Relaxed crystal structures

Na2MgZnP2 (Ibam), relaxed in r2SCAN+rVV10:
{"group": "Ibam", "cell": {"a": 5.844, "b": 13.677, "c": 5.906}, "sites": [["Na", "8j", 0.2671, 0.1816, 0], ["Mg", "4a", 0, 0, 0.25], ["Zn", "4b", 0.5, 0, 0.25], ["P", "8j", 0.2409, 0.3941, 0]]}

Na2MgCdP2 (Ibam), relaxed in r2SCAN+rVV10:
{"group": "Ibam", "cell": {"a": 6.027, "b": 13.986, "c": 6.068}, "sites": [["Na", "8j", 0.2638, 0.1829, 0], ["Mg", "4a", 0, 0, 0.25], ["Cd", "4b", 0.5, 0, 0.25], ["P", "8j", 0.2635, 0.3891, 0]]}

K2MgZnP2 (Ibam), relaxed in r2SCAN+rVV10:
{"group": "Ibam", "cell": {"a": 6.059, "b": 15.056, "c": 6.105}, "sites": [["K", "8j", 0.2568, 0.1777, 0], ["Mg", "4a", 0, 0, 0.25], ["Zn", "4b", 0.5, 0, 0.25], ["P", "8j", 0.2398, 0.4077, 0]]}

Na2LiInP2 (Ibam), relaxed in r2SCAN+rVV10:
{"group": "Ibam", "cell": {"a": 5.835, "b": 13.769, "c": 6.249}, "sites": [["Na", "8j", 0.2355, 0.1806, 0], ["Li", "4a", 0, 0, 0.25], ["In", "4b", 0.5, 0, 0.25], ["P", "8j", 0.2466, 0.3906, 0]]}

K2CaCdP2 (Ibam), relaxed in r2SCAN:
{"group": "Ibam", "cell": {"a": 6.693, "b": 15.054, "c": 6.764}, "sites": [["K", "8j", 0.2835, 0.1824, 0], ["Ca", "4a", 0, 0, 0.25], ["Cd", "4b", 0.5, 0, 0.25], ["P", "8j", 0.2372, 0.4034, 0]]}

K2MgCdP2 (Ibam), relaxed in r2SCAN+rVV10:
{"group": "Ibam", "cell": {"a": 6.245, "b": 15.256, "c": 6.268}, "sites": [["K", "8j", 0.2612, 0.179, 0], ["Mg", "4a", 0, 0, 0.25], ["Cd", "4b", 0.5, 0, 0.25], ["P", "8j", 0.2609, 0.4022, 0]]}
